Relaxed structures from a DFT study of interstitial H in amorphous In2O3

They can include metastable forms and reference structures, such as a clean host or a free molecule. Learned potentials proposed many of the starting structures, and made any amorphous part.

A periodic cell (HIn72O108, charge +1), relaxed in HSE06:
181
Lattice="13.5484 0 0 0 13.5484 0 0 0 13.5484" pbc="T T T"
O 5.249 4.736 0.084
In 0.542 2.714 0.209
In 9.562 6.331 0.198
In 3.874 11.325 0.329
In 12.912 6.671 0.644
O 10.977 10.81 0.577
O 0.755 11.426 0.744
In 11.203 3.708 0.849
O 1.121 0.87 0.922
O 9.8 8.266 0.93
O 12.849 8.736 1.055
O 2.781 9.571 1.104
O 3.057 6.32 1.214
In 12.406 12.181 1.221
In 4.316 8.078 1.283
In 9.112 10.339 1.301
O 5.722 11.114 1.312
In 6.774 5.506 1.359
O 4.494 2.291 1.496
O 11.204 5.734 1.512
In 9.322 0.735 1.613
O 8.263 12.487 1.621
In 3.022 0.684 1.712
In 3.781 4.394 1.697
O 6.257 7.466 1.842
O 12.971 3.101 1.981
O 8.675 5.267 2.092
O 10.3 2.555 2.241
O 0.486 6.056 2.229
O 3.132 12.177 2.218
O 11.264 0.03 2.265
O 7.799 1.974 2.535
In 1.67 10.777 2.682
O 5.556 4.581 2.883
O 2.279 3.809 3.016
In 12.304 9.259 3.008
In 6.735 11.929 3.012
In 5.883 2.014 3.141
O 8.058 10.114 3.091
O 13.176 11.313 3.056
In 1.822 7.2 3.182
In 10.156 6.377 3.301
O 3.644 8.054 3.343
O 5.472 13.542 3.252
In 11.941 1.728 3.414
In 0.308 4.417 3.432
In 7.109 8.305 3.48
In 8.905 3.437 3.611
O 0.791 8.976 3.657
O 2.776 0.839 3.799
O 11.79 7.463 3.964
O 10.902 10.455 3.958
In 3.837 12.588 4.244
O 8.73 7.43 4.347
O 5.426 10.874 4.327
In 2.945 2.75 4.642
O 10.254 4.763 4.551
O 2.691 10.761 4.638
O 12.794 3.225 4.695
O 12.817 0.448 4.809
In 12.166 12.049 4.76
O 4.958 2.457 4.896
In 5.776 5.33 4.938
O 0.961 6.15 4.918
O 5.881 7.503 4.944
O 7.845 12.432 4.94
O 10.061 1.984 4.985
O 7.36 3.897 4.951
In 4.342 9.135 4.997
In 9.188 10.766 4.969
O 3.844 4.853 5.538
In 1.141 9.621 5.668
In 12.54 6.883 5.782
In 9.149 0.388 5.949
In 11.224 3.669 6.024
O 0.059 11.296 6.039
O 10.436 12.251 6.033
O 7.918 9.663 6.13
O 1.657 2.629 6.215
In 6.194 11.499 6.172
In 2.572 6.204 6.312
O 2.7 8.306 6.316
O 4.683 13.07 6.261
In 8.347 7.511 6.39
In 0.021 1.279 6.52
In 5.523 1.632 6.649
O 13.214 8.534 6.772
O 7.528 1.323 6.93
O 7.093 5.84 6.914
O 5.07 9.823 6.882
In 7.821 3.792 6.969
O 10.382 7.418 7.048
O 12.226 5.337 7.098
O 12.315 2.641 7.565
O 9.749 3.939 7.627
O 1.492 0.244 7.797
O 5.986 3.433 7.768
In 2.633 3.108 7.947
O 1.745 5.155 7.886
O 7.133 11.975 7.933
In 3.431 13.115 7.938
In 0.495 11.831 7.975
O 12.598 13.396 7.997
O 4.057 1.603 8.106
In 11.537 9.015 8.079
O 9.699 0.504 8.15
In 3.669 9.004 8.158
O 2.461 11.004 8.155
In 7.865 10.065 8.252
O 9.922 10.396 8.302
O 4.164 6.881 8.356
O 7.788 7.971 8.402
In 10.876 12.285 8.36
In 13.402 4.376 8.633
In 10.615 5.922 8.597
H 0.969 8.002 8.577
In 6.214 6.424 8.769
In 7.726 0.177 8.872
O 12.541 10.678 8.881
In 10.614 2.387 9.004
O 1.085 2.769 9.353
O 11.914 7.461 9.385
O 1.524 8.013 9.374
In 2.628 6.047 9.646
In 0.293 0.837 9.691
In 5.448 3.04 9.734
O 3.499 3.954 9.677
O 11.584 4.338 9.743
O 3.794 12.858 9.935
O 6.373 1.191 10.067
O 9.132 6.031 10.099
O 4.058 9.589 10.067
O 0.799 12.33 10.246
O 11.925 1.376 10.252
O 6.348 4.876 10.349
O 7.514 9.976 10.332
In 2.724 11.144 10.309
O 9.024 2.64 10.352
O 0.524 5.526 10.46
In 8.476 7.96 10.506
O 6.376 7.548 10.624
O 10.798 12.222 10.601
O 8.135 12.925 10.799
In 13.357 7.565 10.859
In 12.619 11.367 10.935
In 2.495 2.864 11.207
In 9.109 11.117 11.205
In 8.375 4.468 11.334
O 9.964 9.155 11.343
In 5.664 9.493 11.36
In 4.909 0.039 11.462
O 3.473 6.045 11.509
O 1.209 1.298 11.626
O 4.438 2.173 11.556
In 8.078 1.277 11.713
In 12.114 4.738 11.682
O 13.004 9.564 11.819
In 5.52 6.245 12.035
In 11.397 0.794 12.097
O 5.279 11.455 12.131
O 2.276 11.013 12.283
O 11.761 6.932 12.389
O 7.429 3.065 12.588
O 10.193 4.598 12.687
O 0.995 7.542 12.701
O 12.717 12.839 12.672
O 12.175 2.649 12.832
In 1.359 13.054 12.81
O 6.376 0.534 12.946
O 7.67 6.031 12.884
O 5.041 8.185 12.895
In 2.042 5.762 12.952
In 11.237 9.001 13.008
O 8.199 10.663 13.022
O 9.626 0.824 13.1
O 2.388 3.655 13.198
O 0.002 4.873 13.215
O 3.478 13.361 13.245
In 5.571 2.608 13.253
In 1.061 9.56 13.317
In 6.869 12.128 13.458

A periodic cell (HIn72O108, charge +1), relaxed in r2SCAN:
181
Lattice="13.5484 0 0 0 13.5484 0 0 0 13.5484" pbc="T T T"
O 5.27 4.735 0.086
In 9.657 6.372 0.061
In 0.548 2.691 0.228
In 3.879 11.315 0.329
O 10.975 10.862 0.519
In 12.903 6.672 0.634
In 11.182 3.685 0.822
O 0.778 11.427 0.752
O 1.104 0.837 0.962
O 9.832 8.263 0.993
O 12.854 8.758 1.038
O 2.784 9.556 1.115
O 3.068 6.333 1.245
In 12.427 12.194 1.225
In 6.821 5.483 1.338
In 4.34 8.085 1.294
In 9.147 10.35 1.343
O 5.73 11.083 1.302
O 4.49 2.292 1.515
O 11.195 5.715 1.47
In 9.322 0.72 1.629
O 8.269 12.469 1.611
In 3.034 0.688 1.734
In 3.781 4.385 1.691
O 6.277 7.441 1.826
O 12.96 3.107 1.984
O 8.691 5.195 2.1
O 10.309 2.534 2.238
O 0.496 6.055 2.203
O 3.157 12.173 2.227
O 11.258 13.542 2.312
O 7.799 1.974 2.508
In 1.69 10.768 2.692
O 5.572 4.551 2.886
O 2.254 3.808 2.995
In 12.309 9.262 2.999
In 6.713 11.963 2.994
O 8.019 10.138 3.1
O 13.191 11.303 3.059
In 5.9 2.082 3.176
In 10.126 6.404 3.224
In 1.851 7.186 3.171
O 5.455 0.039 3.25
In 11.956 1.729 3.406
In 0.285 4.439 3.442
O 3.683 8.051 3.361
In 7.081 8.321 3.469
In 8.916 3.458 3.583
O 0.81 8.967 3.638
O 2.734 0.842 3.828
O 10.84 10.509 3.813
O 11.784 7.457 3.895
O 8.735 7.469 4.317
O 5.42 10.896 4.328
In 3.828 12.607 4.264
O 10.278 4.801 4.528
In 2.919 2.776 4.643
O 12.819 3.206 4.717
O 2.7 10.762 4.663
In 12.142 12.059 4.723
O 12.823 0.445 4.797
O 4.932 2.481 4.927
O 7.345 3.835 4.928
O 0.941 6.157 4.914
In 9.177 10.759 4.939
O 7.85 12.464 4.927
O 10.07 1.993 4.98
In 5.773 5.315 4.951
O 5.907 7.514 4.99
In 4.344 9.154 5.014
O 3.814 4.861 5.521
In 12.472 6.888 5.746
In 1.112 9.632 5.661
In 9.154 0.389 5.941
In 11.218 3.675 6.005
O 0.077 11.357 6.005
O 10.437 12.215 6.041
O 7.894 9.688 6.123
O 1.64 2.66 6.231
In 6.221 11.519 6.162
In 2.554 6.223 6.325
O 2.684 8.332 6.322
O 4.702 13.09 6.262
In 8.302 7.508 6.355
In 0.025 1.282 6.505
O 13.067 8.626 6.63
In 5.515 1.631 6.663
O 7.54 1.359 6.944
O 7.08 5.803 6.874
O 5.105 9.838 6.914
In 7.816 3.744 6.957
O 10.352 7.42 7.014
O 12.212 5.343 7.08
O 12.319 2.643 7.559
O 9.745 3.94 7.613
O 1.505 0.252 7.793
O 5.954 3.462 7.769
O 1.731 5.165 7.901
O 7.13 11.998 7.946
In 3.443 13.108 7.936
In 2.648 3.114 7.95
In 0.495 11.839 7.959
O 12.598 13.412 8.001
O 9.71 0.499 8.138
In 3.67 9.008 8.144
In 11.51 9.019 8.064
O 2.473 10.995 8.15
O 4.071 1.598 8.161
O 4.141 6.865 8.321
In 7.819 10.058 8.251
O 7.758 7.953 8.379
O 9.884 10.395 8.376
In 10.879 12.273 8.352
In 13.387 4.366 8.604
In 10.592 5.916 8.567
In 6.2 6.385 8.743
In 7.746 0.189 8.893
O 12.526 10.691 8.873
In 10.613 2.384 8.983
O 1.098 2.779 9.37
O 11.903 7.452 9.361
In 0.305 0.848 9.69
In 5.449 3.019 9.743
O 3.513 3.963 9.685
O 11.55 4.32 9.711
In 2.634 6.003 9.665
O 1.698 8.015 9.753
O 3.809 12.857 9.936
O 6.373 1.172 10.095
O 9.106 6.019 10.068
O 3.969 9.513 10.12
O 0.811 12.336 10.243
O 11.942 1.416 10.252
O 8.987 2.599 10.313
O 7.494 9.964 10.339
In 2.713 11.169 10.311
O 6.35 4.859 10.358
H 2.337 8.412 10.376
O 0.471 5.487 10.461
In 8.453 7.947 10.499
O 6.335 7.537 10.595
O 10.807 12.274 10.625
In 13.335 7.544 10.842
O 8.117 12.893 10.829
In 12.624 11.365 10.937
In 2.5 2.879 11.231
In 9.126 11.095 11.199
In 8.381 4.447 11.312
O 9.979 9.136 11.319
In 5.651 9.48 11.363
In 4.916 0.039 11.475
O 3.472 6.005 11.546
O 4.446 2.179 11.574
In 12.157 4.632 11.648
O 1.206 1.312 11.656
In 8.079 1.264 11.739
O 13.014 9.549 11.802
In 5.527 6.225 12.034
In 11.38 0.741 12.062
O 5.277 11.449 12.116
O 2.286 10.991 12.29
O 11.677 6.939 12.417
O 7.455 3.068 12.619
O 10.205 4.549 12.626
O 0.959 7.512 12.726
O 12.741 12.825 12.665
O 12.181 2.606 12.823
In 1.369 13.05 12.821
O 7.713 6.055 12.851
O 5.026 8.174 12.889
O 6.384 0.522 12.977
In 2.034 5.749 12.995
In 11.242 9.032 13.011
O 8.218 10.599 13.029
O 9.631 0.802 13.111
O 0.001 4.847 13.215
O 3.487 13.366 13.246
In 5.59 2.592 13.284
O 2.418 3.643 13.254
In 1.054 9.545 13.332
In 6.897 12.092 13.432

A periodic cell (HIn72O108, charge +1), relaxed in HSE06:
181
Lattice="13.5484 0 0 0 13.5484 0 0 0 13.5484" pbc="T T T"
O 5.257 4.729 0.098
In 0.539 2.718 0.22
In 9.565 6.325 0.179
In 3.869 11.323 0.326
O 10.963 10.814 0.549
In 12.91 6.673 0.645
O 0.75 11.427 0.747
In 11.199 3.703 0.838
O 1.123 0.873 0.925
O 9.79 8.26 0.913
O 12.832 8.741 1.057
O 2.779 9.573 1.103
O 3.063 6.314 1.231
In 12.394 12.167 1.221
In 4.313 8.078 1.286
In 9.105 10.329 1.284
O 5.718 11.113 1.303
In 6.774 5.512 1.366
O 4.499 2.288 1.501
O 11.199 5.728 1.498
In 9.319 0.73 1.604
O 8.26 12.482 1.606
In 3.023 0.687 1.711
In 3.788 4.389 1.709
O 6.259 7.475 1.839
O 12.963 3.1 1.983
O 8.674 5.257 2.083
O 10.294 2.552 2.231
O 0.485 6.056 2.233
O 3.132 12.179 2.213
O 11.259 0.028 2.255
O 7.794 1.97 2.526
In 1.671 10.777 2.681
O 5.557 4.589 2.892
O 2.273 3.805 3.016
In 12.308 9.246 3.02
In 6.739 11.927 3.001
In 5.884 2.01 3.147
O 8.063 10.113 3.083
O 13.176 11.308 3.056
In 1.827 7.192 3.189
In 10.143 6.368 3.288
O 3.647 8.054 3.344
O 5.478 13.538 3.255
In 11.932 1.727 3.411
In 0.302 4.416 3.431
In 7.103 8.312 3.483
In 8.901 3.429 3.605
O 0.8 8.975 3.645
O 2.78 0.839 3.798
O 11.786 7.438 3.935
O 10.908 10.455 3.955
In 3.839 12.586 4.238
O 8.722 7.423 4.341
O 5.438 10.868 4.321
O 10.246 4.757 4.545
In 2.938 2.749 4.644
O 2.705 10.755 4.63
O 12.79 3.225 4.693
O 12.805 0.45 4.805
In 12.176 12.043 4.766
O 4.952 2.462 4.896
O 7.355 3.885 4.947
In 5.771 5.331 4.946
O 0.965 6.158 4.93
O 5.879 7.51 4.949
O 7.856 12.431 4.931
O 10.061 1.979 4.977
In 4.339 9.142 4.991
In 9.195 10.762 4.962
O 3.837 4.863 5.544
In 1.131 9.631 5.658
In 12.534 6.878 5.763
In 9.157 0.383 5.947
In 11.221 3.671 6.02
O 0.126 11.358 6.018
O 10.443 12.242 6.037
O 7.921 9.664 6.123
O 1.647 2.627 6.213
In 6.207 11.507 6.159
In 2.574 6.217 6.335
O 2.688 8.324 6.325
O 4.688 13.07 6.25
In 8.334 7.506 6.385
In 0.014 1.271 6.518
In 5.527 1.635 6.643
O 13.083 8.628 6.623
O 7.529 1.315 6.924
O 7.079 5.833 6.903
O 5.082 9.831 6.881
In 7.823 3.789 6.963
O 12.224 5.34 7.088
O 10.353 7.408 7.061
O 12.314 2.641 7.561
O 9.748 3.934 7.62
O 1.495 0.248 7.804
O 5.991 3.429 7.769
In 2.622 3.094 7.946
O 1.744 5.155 7.901
O 7.131 11.974 7.929
In 3.435 13.119 7.922
In 0.5 11.832 7.977
O 12.599 13.398 7.997
O 9.7 0.499 8.146
O 4.058 1.602 8.095
In 3.679 9.022 8.138
In 11.537 9.014 8.064
In 7.861 10.063 8.244
O 2.477 11.006 8.164
O 4.149 6.885 8.345
O 9.916 10.392 8.316
O 7.758 7.969 8.394
In 10.878 12.28 8.362
In 13.392 4.375 8.628
In 10.616 5.927 8.598
In 6.2 6.42 8.759
In 7.727 0.175 8.867
O 12.54 10.682 8.871
In 10.612 2.386 9
O 1.08 2.77 9.357
O 11.937 7.462 9.365
In 0.289 0.839 9.689
In 5.455 3.035 9.734
O 3.501 3.932 9.676
O 11.568 4.333 9.736
In 2.644 5.993 9.664
O 1.72 8.004 9.768
O 3.827 12.861 9.916
O 6.373 1.186 10.065
O 9.123 6.034 10.093
O 3.972 9.532 10.11
O 0.798 12.327 10.236
O 11.92 1.373 10.251
O 9.014 2.634 10.337
O 6.346 4.876 10.342
O 7.492 9.974 10.324
In 2.725 11.189 10.315
H 2.37 8.415 10.363
O 0.492 5.501 10.458
In 8.456 7.958 10.498
O 6.353 7.547 10.619
O 10.797 12.215 10.6
O 8.132 12.918 10.794
In 13.369 7.557 10.85
In 12.619 11.36 10.932
In 2.497 2.853 11.218
In 9.103 11.108 11.193
In 8.379 4.463 11.323
O 9.951 9.146 11.332
In 5.647 9.486 11.359
In 4.913 0.045 11.462
O 3.485 5.994 11.536
O 1.216 1.281 11.618
O 4.444 2.174 11.562
In 8.079 1.273 11.707
In 12.128 4.737 11.671
O 13.003 9.558 11.818
In 5.527 6.233 12.042
In 11.4 0.789 12.097
O 5.266 11.448 12.118
O 2.267 11.007 12.283
O 11.763 6.929 12.383
O 7.429 3.062 12.576
O 10.196 4.592 12.67
O 0.988 7.53 12.743
O 12.717 12.832 12.669
O 12.18 2.643 12.828
In 1.352 13.054 12.822
O 6.379 0.53 12.945
O 7.667 6.03 12.876
O 5.024 8.178 12.891
In 2.042 5.754 12.976
In 11.232 8.995 12.995
O 8.185 10.65 13.008
O 9.626 0.825 13.093
O 2.388 3.643 13.207
O 0.003 4.868 13.223
O 3.477 13.359 13.239
In 5.578 2.607 13.26
In 1.045 9.556 13.331
In 6.865 12.121 13.446

A periodic cell (HIn72O108, charge +1), relaxed in r2SCAN:
181
Lattice="13.5484 0 0 0 13.5484 0 0 0 13.5484" pbc="T T T"
O 5.26 4.695 0.119
In 9.643 6.428 0.072
In 0.513 2.707 0.162
In 3.861 11.275 0.316
O 11.042 10.873 0.441
O 0.861 11.461 0.517
In 12.865 6.69 0.632
In 11.165 3.724 0.816
O 1.053 0.845 0.942
O 9.867 8.323 0.971
O 12.891 8.774 0.993
In 12.485 12.221 1.145
O 2.752 9.503 1.226
O 3.054 6.325 1.292
In 9.229 10.39 1.325
O 5.726 11.039 1.292
In 6.818 5.456 1.367
In 4.344 8.064 1.393
O 4.469 2.236 1.509
O 11.155 5.738 1.509
In 9.34 0.722 1.639
O 8.286 12.473 1.615
In 2.971 0.661 1.707
In 3.767 4.35 1.687
O 6.291 7.424 1.87
O 12.957 3.113 1.954
O 10.312 2.543 2.233
O 8.654 5.228 2.223
O 0.466 6.087 2.209
O 3.174 12.162 2.209
O 11.292 13.523 2.327
O 7.803 1.975 2.509
In 1.726 10.747 2.675
O 5.559 4.532 2.901
In 12.326 9.248 2.945
O 13.256 11.315 2.945
O 2.26 3.789 3.006
In 6.727 11.911 2.976
O 8.062 10.143 3.073
In 5.895 2.028 3.153
In 1.871 7.182 3.158
In 10.117 6.422 3.307
O 5.489 13.532 3.267
In 11.97 1.747 3.395
In 0.298 4.427 3.392
O 3.726 7.977 3.453
In 7.148 8.315 3.465
In 8.913 3.457 3.597
O 0.806 8.955 3.635
O 10.882 10.547 3.721
O 2.735 0.807 3.805
O 11.807 7.469 3.918
In 3.853 12.591 4.268
O 8.818 7.614 4.416
O 5.48 10.839 4.366
In 2.929 2.734 4.631
O 10.254 4.799 4.567
In 12.174 12.092 4.621
O 12.827 3.239 4.699
O 2.734 10.744 4.654
O 12.854 0.469 4.794
O 4.935 2.423 4.904
O 1.024 6.124 4.904
In 9.227 10.735 4.89
O 7.918 12.477 4.892
O 10.1 1.996 4.973
O 7.348 3.816 4.962
In 5.811 5.316 4.961
O 6.002 7.553 5.05
In 4.375 9.139 5.075
O 3.871 4.815 5.539
In 1.12 9.633 5.63
In 12.667 6.85 5.683
In 9.202 0.39 5.926
O 0.087 11.367 5.943
In 11.238 3.691 6.009
O 10.498 12.21 6.011
In 6.371 11.537 6.128
O 1.669 2.598 6.227
O 4.719 13.053 6.248
In 2.643 6.197 6.345
O 2.671 8.313 6.281
O 7.972 9.871 6.255
In 8.173 7.691 6.444
In 0.042 1.276 6.528
In 5.544 1.617 6.646
O 13.071 8.625 6.606
O 7.535 1.24 6.947
O 7.113 5.827 6.915
In 7.85 3.8 6.977
O 5.005 9.841 7.014
O 12.198 5.4 7.067
O 10.163 7.527 7.237
O 12.335 2.663 7.556
O 9.774 3.926 7.629
H 9.181 10.27 7.625
O 1.547 0.199 7.845
O 6.007 3.428 7.769
In 2.667 3.115 7.937
O 1.736 5.139 7.872
In 0.507 11.827 7.904
In 3.507 13.089 7.952
O 12.652 13.419 8.017
O 9.708 0.481 8.132
O 4.099 1.592 8.15
In 11.553 8.989 8.07
O 6.838 11.945 8.092
In 3.379 8.882 8.245
O 2.406 10.943 8.237
O 4.135 6.798 8.25
O 9.886 10.398 8.299
In 10.914 12.304 8.334
O 7.392 8.103 8.384
In 13.4 4.394 8.605
In 10.592 5.944 8.579
In 6.4 9.962 8.628
In 6.156 6.326 8.777
In 7.719 0.114 8.872
O 12.542 10.72 8.866
In 10.626 2.396 8.993
O 1.113 2.786 9.341
O 11.987 7.455 9.383
O 1.867 8.055 9.55
O 3.546 3.977 9.644
In 0.353 0.863 9.724
In 5.452 2.982 9.731
O 11.563 4.361 9.716
In 2.638 6.045 9.664
O 4.53 9.785 9.793
O 9.038 6.069 10.022
O 3.777 12.845 9.959
O 6.382 1.152 10.101
O 11.948 1.364 10.217
In 2.814 11.075 10.342
O 9.036 2.616 10.353
O 6.351 4.816 10.371
O 0.513 5.533 10.431
In 8.402 8.028 10.357
O 7.394 9.957 10.472
O 10.785 12.222 10.54
O 0.909 12.386 10.546
In 0.066 7.685 10.636
O 6.298 7.498 10.67
O 8.12 12.899 10.817
In 12.618 11.414 10.962
In 2.529 3.006 11.241
O 9.974 9.156 11.214
In 9.09 11.09 11.153
In 8.384 4.469 11.326
In 4.91 0.028 11.477
O 4.426 2.173 11.576
In 12.12 4.846 11.638
O 3.469 5.86 11.56
In 5.608 9.42 11.592
In 8.055 1.269 11.719
O 1.164 1.498 11.701
O 13.056 9.562 11.735
In 11.325 0.857 12.061
In 5.521 6.147 12.061
O 5.317 11.467 12.146
O 2.683 10.418 12.224
O 11.574 6.935 12.471
O 7.435 3.066 12.602
O 10.173 4.59 12.627
O 0.927 7.488 12.662
O 12.659 12.927 12.651
In 1.304 13.159 12.721
O 12.132 2.667 12.81
O 7.689 6.014 12.928
In 11.258 9.038 12.909
O 6.361 0.516 12.987
In 2.024 5.774 13.025
O 4.954 8.061 12.974
O 8.262 10.625 13.035
O 9.587 0.798 13.115
O 13.527 4.88 13.204
O 3.396 13.287 13.165
In 5.583 2.572 13.285
O 2.41 3.671 13.311
In 1.112 9.493 13.284
In 6.916 12.093 13.445

A periodic cell (HIn72O108, charge +1), relaxed in HSE06:
181
Lattice="13.5484 0 0 0 13.5484 0 0 0 13.5484" pbc="T T T"
In 0.519 2.72 0.144
O 5.264 4.694 0.11
In 9.642 6.412 0.082
In 3.837 11.279 0.31
O 11.015 10.841 0.467
O 0.817 11.467 0.529
In 12.859 6.687 0.66
In 11.168 3.724 0.836
O 1.065 0.872 0.92
O 9.819 8.321 0.887
O 12.87 8.761 1.017
O 2.736 9.513 1.208
In 9.163 10.357 1.228
In 12.448 12.194 1.155
O 3.06 6.327 1.283
O 5.705 11.035 1.293
In 6.814 5.482 1.359
In 4.334 8.071 1.387
O 4.487 2.227 1.488
O 11.144 5.734 1.536
In 9.329 0.717 1.623
O 8.264 12.467 1.577
In 2.958 0.652 1.683
In 3.775 4.359 1.681
O 6.295 7.452 1.836
O 12.972 3.113 1.942
O 0.49 6.097 2.221
O 3.159 12.163 2.195
O 11.286 0.015 2.269
O 10.301 2.555 2.252
O 8.63 5.252 2.263
O 7.797 1.967 2.521
In 1.715 10.751 2.666
O 5.531 4.628 2.874
O 2.301 3.794 3.034
In 12.343 9.223 2.975
O 8.108 10.079 3.025
O 13.258 11.331 2.962
In 6.758 11.825 2.976
In 5.878 1.902 3.098
In 1.884 7.199 3.178
O 5.532 13.447 3.297
In 11.973 1.747 3.374
In 0.334 4.417 3.369
In 10.125 6.383 3.365
O 3.727 8.019 3.447
In 7.195 8.262 3.436
In 8.882 3.449 3.609
O 0.808 8.959 3.647
O 2.805 0.807 3.769
O 11.826 7.423 3.93
O 10.991 10.488 3.882
In 3.863 12.555 4.261
O 8.838 7.617 4.454
O 5.548 10.893 4.499
In 2.966 2.702 4.633
O 12.782 3.281 4.647
O 10.163 4.79 4.645
O 2.757 10.725 4.615
In 12.232 12.066 4.7
O 8.063 12.415 4.724
O 12.806 0.487 4.815
O 4.988 2.427 4.847
In 5.773 5.359 4.89
O 1.059 6.115 4.902
In 9.264 10.676 4.881
O 10.035 2.025 5.02
O 7.339 3.905 4.973
O 6.009 7.555 4.989
In 4.413 9.163 5.098
O 3.909 4.798 5.609
In 1.147 9.644 5.633
In 12.735 6.862 5.689
In 9.245 0.353 5.899
In 11.259 3.712 6.017
O 0.191 11.406 5.975
In 6.503 11.851 6.125
O 10.533 12.218 6.054
O 1.676 2.554 6.199
O 4.632 13.073 6.231
O 2.63 8.281 6.273
O 8.02 9.915 6.292
In 2.656 6.183 6.361
In 8.175 7.759 6.474
In 0.029 1.266 6.551
In 5.626 1.629 6.579
O 13.044 8.665 6.571
O 7.31 0.482 6.742
In 7.961 4.086 6.914
O 7.019 5.916 6.941
O 12.226 5.429 7.069
O 4.911 9.659 7.07
O 10.131 7.549 7.307
O 12.331 2.674 7.553
H 9.198 10.289 7.624
O 9.829 3.995 7.654
O 6.458 3.092 7.822
O 1.547 0.233 7.891
In 2.624 3.098 7.93
O 1.731 5.114 7.866
In 0.523 11.844 7.955
In 3.514 13.174 7.956
O 12.654 13.427 8.025
O 9.635 0.534 8.119
O 4.154 1.682 8.061
In 11.557 9.018 8.067
O 6.689 11.863 8.158
O 4.1 6.769 8.281
In 3.322 8.86 8.26
O 9.906 10.429 8.292
O 2.386 10.939 8.285
In 10.898 12.352 8.342
O 7.381 8.103 8.404
In 13.395 4.406 8.62
In 10.629 5.983 8.621
In 6.32 9.911 8.592
In 6.109 6.393 8.818
In 7.648 0.029 8.854
O 12.551 10.735 8.866
In 10.609 2.416 9.006
O 1.097 2.795 9.345
O 12.007 7.497 9.386
O 1.845 8.012 9.546
O 3.563 3.939 9.619
In 5.485 2.965 9.678
O 11.582 4.383 9.739
In 2.618 6.016 9.668
In 0.331 0.883 9.752
O 4.492 9.746 9.838
O 3.773 12.885 9.948
O 6.372 1.124 10.095
O 9.065 6.086 10.06
O 11.918 1.356 10.223
O 6.333 4.819 10.317
In 2.854 11.099 10.344
O 9.074 2.648 10.395
O 0.513 5.542 10.432
In 8.4 8.035 10.352
O 7.369 9.943 10.438
O 10.772 12.191 10.52
In 0.073 7.69 10.646
O 0.875 12.423 10.555
O 6.312 7.489 10.704
O 8.142 12.908 10.784
In 12.605 11.421 10.953
In 9.059 11.081 11.109
In 2.553 3.003 11.242
O 9.944 9.161 11.228
In 8.383 4.478 11.326
In 4.897 0.039 11.482
O 4.436 2.175 11.561
O 3.458 5.838 11.556
In 5.629 9.429 11.595
In 8.056 1.27 11.683
O 1.171 1.515 11.703
In 12.112 4.861 11.663
O 13.031 9.574 11.745
In 11.33 0.89 12.087
In 5.499 6.149 12.065
O 2.607 10.505 12.227
O 5.285 11.47 12.152
O 7.411 3.059 12.547
O 11.582 6.926 12.494
O 10.178 4.591 12.656
O 0.927 7.509 12.666
O 12.628 12.933 12.664
In 1.276 13.157 12.723
O 12.137 2.691 12.821
O 7.69 5.99 12.94
In 11.249 9.026 12.897
O 6.356 0.522 12.968
In 2.02 5.794 13.025
O 4.942 8.074 12.967
O 8.196 10.653 12.979
O 9.578 0.841 13.106
O 13.53 4.904 13.21
O 3.374 13.29 13.163
In 5.582 2.586 13.255
O 2.401 3.689 13.296
In 1.086 9.511 13.284
In 6.872 12.112 13.455
